Relaxed point defects in Zr3O (R-3c)

Each is one defect in a periodic cell, named by the atoms that it adds and removes. Nearby atoms may have rearranged, and its site needn't be the most stable one. Unless it was free, the lattice is the bulk crystal's, which may come from another functional.

One interstitial He atom (HeO12Zr36), relaxed in r2SCAN with the lattice free:
49
Lattice="-8.5117 -4.9143 -0.0065 -0.0098 -9.8117 -0.0033 -2.8314 -1.6346 10.4073" pbc="T T T"
O -5.677 -9.795 0.024
O -8.507 -4.913 0.025
O -2.816 -4.897 0.027
Zr -7.702 -13.076 1.327
He -5.673 -13.073 1.335
Zr -4.657 -11.318 1.34
Zr -7.539 -9.841 1.334
Zr -1.868 -9.836 1.337
Zr -4.771 -8.168 1.331
Zr -7.534 -6.495 1.34
Zr -1.861 -6.488 1.342
Zr -4.651 -5.014 1.337
Zr -1.928 -3.258 1.335
O -8.511 -11.432 2.644
O -5.67 -6.545 2.647
O -2.812 -1.624 2.65
Zr -9.477 -13.036 3.943
Zr -9.401 -9.804 3.939
Zr -6.633 -8.137 3.939
Zr -9.465 -6.579 3.931
Zr -3.799 -6.582 3.944
Zr -6.646 -11.479 3.952
Zr -3.721 -9.801 3.954
Zr -6.556 -4.91 3.96
Zr -3.784 -3.219 3.959
O -5.669 -13.076 5.24
O -8.502 -8.171 5.237
O -2.828 -8.164 5.249
Zr -7.535 -13.117 6.538
Zr -4.774 -11.438 6.538
Zr -7.536 -9.759 6.542
Zr -1.859 -9.755 6.544
Zr -4.698 -8.203 6.541
Zr -7.606 -6.537 6.532
Zr -1.932 -6.523 6.54
Zr -4.687 -4.851 6.549
Zr -1.857 -3.296 6.544
O -8.505 -14.713 7.835
O -5.667 -9.803 7.833
O -2.824 -4.892 7.844
Zr -9.399 -13.069 9.123
Zr -6.635 -11.396 9.133
Zr -9.472 -9.846 9.135
Zr -3.803 -9.849 9.128
Zr -6.551 -8.171 9.137
Zr -9.471 -6.503 9.123
Zr -3.788 -6.493 9.142
Zr -6.62 -4.947 9.12
Zr -3.72 -3.263 9.15

One interstitial B atom (BO16Zr48), relaxed in r2SCAN with the lattice free:
65
Lattice="5.6663 9.8143 0 5.6663 -9.8143 0 0 26.1716 -10.415" pbc="T T T"
O 5.678 16.369 -10.408
O 2.841 21.251 -10.408
O 8.487 21.266 -10.408
O 5.669 26.172 -10.393
Zr 6.558 18.001 -9.103
Zr 3.814 19.672 -9.103
Zr 6.634 21.213 -9.103
Zr 3.751 22.903 -9.114
Zr 9.4 22.923 -9.133
Zr 0.989 24.564 -9.133
Zr 6.625 24.589 -9.081
Zr 3.82 26.135 -9.081
Zr 9.458 26.145 -9.114
Zr 6.561 27.791 -9.081
Zr 3.797 29.467 -9.114
Zr 6.616 31.028 -9.133
B 5.669 13.086 -7.888
O 5.672 9.819 -7.79
O 2.838 14.716 -7.79
O 8.496 14.722 -7.79
O 5.669 19.629 -7.798
Zr 4.698 8.224 -6.482
Zr 7.539 9.764 -6.48
Zr 4.782 11.447 -6.469
Zr 1.857 13.127 -6.48
Zr 7.531 13.137 -6.469
Zr 4.693 14.673 -6.469
Zr 10.364 14.676 -6.482
Zr 1.943 16.357 -6.482
Zr 7.61 16.366 -6.48
Zr 4.703 18.034 -6.496
Zr 7.533 19.59 -6.496
Zr 4.77 21.263 -6.496
O 5.668 3.268 -5.189
O 2.833 8.181 -5.189
O 8.505 8.18 -5.189
O 5.669 13.086 -5.081
Zr 6.632 1.673 -3.882
Zr 3.817 3.217 -3.876
Zr 6.566 4.906 -3.888
Zr 3.802 6.584 -3.888
Zr 9.474 6.603 -3.876
Zr 0.969 8.143 -3.882
Zr 6.637 8.139 -3.888
Zr 3.714 9.809 -3.876
Zr 9.404 9.812 -3.882
Zr 6.642 11.485 -3.877
Zr 3.795 13.043 -3.877
Zr 6.568 14.73 -3.877
O 5.667 -3.263 -2.58
O 2.844 1.633 -2.58
O 8.495 1.63 -2.58
O 5.669 6.543 -2.592
Zr 4.696 -4.869 -1.294
Zr 7.517 -3.306 -1.285
Zr 4.768 -1.632 -1.276
Zr 7.532 0.036 -1.276
Zr 1.881 0.052 -1.285
Zr 4.706 1.596 -1.276
Zr 10.371 1.592 -1.294
Zr 1.939 3.277 -1.294
Zr 7.608 3.254 -1.285
Zr 4.69 4.952 -1.298
Zr 7.536 6.491 -1.298
Zr 4.78 8.186 -1.298

One interstitial C atom (CO16Zr48), relaxed in r2SCAN with the lattice free:
65
Lattice="5.6624 9.8076 0 5.6624 -9.8076 0 0 26.1535 -10.4019" pbc="T T T"
Zr 6.551 17.983 -9.124
Zr 3.807 19.659 -9.124
Zr 6.63 21.198 -9.124
Zr 3.745 22.888 -9.135
Zr 9.443 22.879 -9.125
Zr 0.938 24.514 -9.125
Zr 6.629 24.567 -9.103
Zr 3.807 26.108 -9.103
Zr 9.449 26.123 -9.135
Zr 6.553 27.781 -9.103
Zr 3.795 29.445 -9.135
Zr 6.607 31.062 -9.125
C 5.663 13.075 -7.893
O 5.663 19.614 -7.82
O 2.816 24.515 -7.813
O 8.504 24.504 -7.813
O 5.669 29.436 -7.813
Zr 4.793 11.452 -6.515
Zr 7.504 13.133 -6.515
Zr 4.692 14.64 -6.515
Zr 1.946 16.342 -6.506
Zr 7.6 16.355 -6.499
Zr 4.702 18.016 -6.518
Zr 10.354 18.03 -6.506
Zr 1.873 19.565 -6.499
Zr 7.527 19.58 -6.518
Zr 4.76 21.245 -6.518
Zr 7.516 22.92 -6.499
Zr 4.688 24.468 -6.506
O 2.837 17.976 -5.212
O 8.494 17.985 -5.212
O 5.658 22.88 -5.212
O 5.663 13.075 -5.114
Zr 6.554 4.9 -3.913
Zr 3.8 6.584 -3.913
Zr 6.635 8.127 -3.913
Zr 3.714 9.807 -3.906
Zr 9.399 9.799 -3.908
Zr 0.958 11.478 -3.908
Zr 6.638 11.474 -3.915
Zr 3.788 13.031 -3.915
Zr 9.468 13.022 -3.906
Zr 6.562 14.72 -3.915
Zr 3.807 16.397 -3.906
Zr 6.632 17.948 -3.908
O 5.663 6.537 -2.615
O 2.823 11.441 -2.61
O 8.498 11.433 -2.61
O 5.668 16.351 -2.61
Zr 4.769 -1.636 -1.306
Zr 1.877 0.041 -1.309
Zr 7.525 0.041 -1.306
Zr 4.695 1.59 -1.306
Zr 1.937 3.274 -1.325
Zr 7.593 3.255 -1.309
Zr 4.689 4.943 -1.322
Zr 10.351 4.941 -1.325
Zr 1.856 6.506 -1.309
Zr 7.53 6.491 -1.322
Zr 4.769 8.177 -1.322
Zr 4.7 11.395 -1.325
O 5.663 -0.002 -0.004
O 2.821 4.909 -0.015
O 8.494 4.889 -0.015
O 5.674 9.812 -0.015

One interstitial F atom (FO16Zr48), relaxed in r2SCAN with the lattice free:
65
Lattice="5.6684 9.8179 0 5.6684 -9.8179 0 0 26.181 -10.3794" pbc="T T T"
O 5.667 16.365 -10.375
O 2.845 21.27 -10.37
O 5.682 26.166 -10.375
O 2.855 31.097 -10.375
Zr 6.65 14.768 -9.069
Zr 6.574 18.003 -9.077
Zr 3.817 19.679 -9.069
Zr 0.981 21.224 -9.069
Zr 6.648 21.226 -9.069
Zr 3.737 22.907 -9.069
Zr 3.809 26.133 -9.077
Zr 6.573 27.816 -9.069
Zr 3.82 29.491 -9.077
Zr 3.856 16.359 -9.023
Zr 9.423 22.85 -9.023
Zr 6.593 24.601 -9.023
O 2.845 14.725 -7.768
O 8.5 14.727 -7.777
O 0.015 19.621 -7.777
O 5.688 19.643 -7.777
Zr 4.707 8.216 -6.478
Zr 4.785 11.43 -6.483
Zr 7.538 13.128 -6.487
Zr 4.711 14.665 -6.49
Zr 10.359 14.692 -6.483
Zr 1.964 16.371 -6.49
Zr 7.614 16.367 -6.478
Zr 4.728 18.052 -6.483
Zr 1.882 19.587 -6.487
Zr 7.551 19.591 -6.478
Zr 4.784 21.277 -6.487
Zr 7.528 22.956 -6.49
O 5.669 3.286 -5.192
O 2.845 8.179 -5.172
O 5.671 13.072 -5.192
O 2.863 17.999 -5.192
Zr 3.812 3.23 -3.887
Zr 6.575 4.919 -3.898
Zr 3.806 6.587 -3.865
Zr 0.985 8.143 -3.865
Zr 6.666 8.136 -3.905
Zr 3.743 9.808 -3.865
Zr 9.412 9.817 -3.887
Zr 0.972 11.51 -3.905
Zr 6.648 11.492 -3.887
Zr 3.804 13.04 -3.898
Zr 6.565 14.71 -3.905
Zr 3.824 16.397 -3.898
O 2.845 1.634 -2.591
O 8.495 1.645 -2.592
O 0.011 6.522 -2.592
O 5.697 6.554 -2.592
Zr 4.773 -1.648 -1.302
Zr 1.867 0.044 -1.295
Zr 7.533 0.084 -1.328
Zr 4.711 1.582 -1.295
Zr 1.957 3.276 -1.295
Zr 7.607 3.283 -1.296
Zr 4.723 4.945 -1.302
Zr 10.372 4.934 -1.296
Zr 1.843 6.469 -1.328
Zr 7.56 6.503 -1.296
Zr 4.827 8.167 -1.328
Zr 4.707 11.423 -1.302
F 8.513 -1.639 -0.048

One interstitial H atom (HO16Zr48), relaxed in r2SCAN with the lattice free:
65
Lattice="5.6614 9.8058 0 5.6614 -9.8058 0 0 26.1487 -10.3739" pbc="T T T"
Zr 6.556 17.975 -9.09
Zr 3.803 19.653 -9.09
Zr 6.633 21.198 -9.09
Zr 3.725 22.877 -9.091
Zr 9.389 22.877 -9.087
Zr 0.971 24.555 -9.087
Zr 6.63 24.555 -9.087
Zr 3.804 26.105 -9.087
Zr 9.464 26.1 -9.091
Zr 6.559 27.777 -9.087
Zr 3.803 29.459 -9.091
Zr 6.633 31.005 -9.087
O 5.664 19.609 -7.792
O 2.836 24.516 -7.79
O 8.49 24.512 -7.79
O 5.667 29.41 -7.79
Zr 4.692 8.236 -6.486
Zr 4.77 11.441 -6.498
Zr 7.523 13.112 -6.498
Zr 10.338 14.647 -6.486
Zr 4.7 14.661 -6.498
Zr 1.963 16.331 -6.486
Zr 7.594 16.342 -6.496
Zr 4.699 18.018 -6.496
Zr 1.87 19.571 -6.496
Zr 7.524 19.568 -6.496
Zr 4.769 21.239 -6.496
Zr 7.529 22.913 -6.496
H 5.664 6.534 -5.23
O 5.664 13.071 -5.197
O 2.842 17.971 -5.197
O 8.494 17.983 -5.197
O 5.657 22.872 -5.197
Zr 6.563 4.897 -3.913
Zr 3.797 6.575 -3.913
Zr 0.978 8.128 -3.894
Zr 6.633 8.131 -3.913
Zr 3.722 9.815 -3.895
Zr 9.388 9.795 -3.894
Zr 0.965 11.484 -3.894
Zr 6.628 11.474 -3.9
Zr 3.799 13.035 -3.9
Zr 9.456 13.017 -3.895
Zr 6.565 14.705 -3.9
Zr 3.815 16.382 -3.895
O 5.664 6.534 -2.594
O 2.831 11.444 -2.603
O 8.49 11.431 -2.603
O 5.672 16.339 -2.603
Zr 4.775 -1.638 -1.304
Zr 7.525 0.044 -1.304
Zr 4.693 1.585 -1.304
Zr 1.938 3.263 -1.305
Zr 7.602 3.269 -1.303
Zr 4.697 4.938 -1.314
Zr 10.361 4.942 -1.305
Zr 1.867 6.489 -1.303
Zr 7.53 6.495 -1.314
Zr 4.765 8.17 -1.314
Zr 7.524 9.845 -1.303
Zr 4.695 11.397 -1.305
O 5.664 -0.003 -0.008
O 2.836 4.899 -0.012
O 8.494 4.902 -0.012
O 5.663 9.801 -0.012

One interstitial Al atom (AlO16Zr48), relaxed in r2SCAN with the lattice free:
65
Lattice="5.7162 9.9008 0 5.7162 -9.9008 0 0 26.402 -10.3494" pbc="T T T"
Zr 9.06 23.184 -9.165
Zr 1.259 25.114 -9.165
Zr 6.831 30.904 -9.165
Zr 6.645 18.228 -9.061
Zr 3.891 19.782 -9.061
Zr 6.614 21.39 -9.061
Zr 3.856 16.466 -9.045
Zr 9.534 19.855 -9.045
Zr 3.76 23.078 -9.045
Zr 6.599 24.821 -9.035
Zr 3.907 26.426 -9.035
Zr 6.644 27.955 -9.035
Al 5.717 13.199 -8.524
O 5.717 19.8 -7.718
O 2.923 24.794 -7.746
O 8.505 24.784 -7.746
O 5.723 29.623 -7.746
Zr 4.846 11.519 -6.486
Zr 7.608 13.285 -6.486
Zr 4.697 14.794 -6.486
Zr 4.753 18.176 -6.452
Zr 7.605 19.778 -6.452
Zr 4.792 21.446 -6.453
Zr 4.753 8.293 -6.437
Zr 10.448 14.818 -6.437
Zr 1.949 16.488 -6.437
Zr 7.7 16.54 -6.443
Zr 1.902 19.712 -6.443
Zr 7.548 23.147 -6.443
O 5.711 3.301 -5.157
O 8.576 8.242 -5.157
O 2.864 8.253 -5.157
O 5.717 13.199 -5.179
Zr 3.855 3.276 -3.874
Zr 9.525 6.648 -3.874
Zr 3.77 9.872 -3.874
Zr 9.493 9.912 -3.886
Zr 0.982 11.573 -3.886
Zr 6.723 11.617 -3.921
Zr 3.843 13.119 -3.921
Zr 6.584 14.862 -3.921
Zr 6.675 18.113 -3.886
Zr 6.612 4.95 -3.838
Zr 3.841 6.647 -3.838
Zr 6.697 8.199 -3.838
O 2.887 1.693 -2.606
O 11.381 6.602 -2.606
O 2.883 11.503 -2.606
O 5.717 6.599 -2.531
Zr 7.501 -3.356 -1.352
Zr 1.92 0.13 -1.352
Zr 7.729 3.22 -1.352
Zr 4.749 -1.64 -1.29
Zr 7.62 -0.02 -1.29
Zr 4.781 1.656 -1.29
Zr 1.95 3.328 -1.327
Zr 10.433 4.972 -1.327
Zr 4.767 11.497 -1.327
Zr 4.709 5.036 -1.213
Zr 7.574 6.507 -1.213
Zr 4.867 8.253 -1.213
O 8.503 -4.957 -0.023
O 5.717 -0.002 -0.043
O 0.032 0.063 -0.023
O 8.615 4.889 -0.023
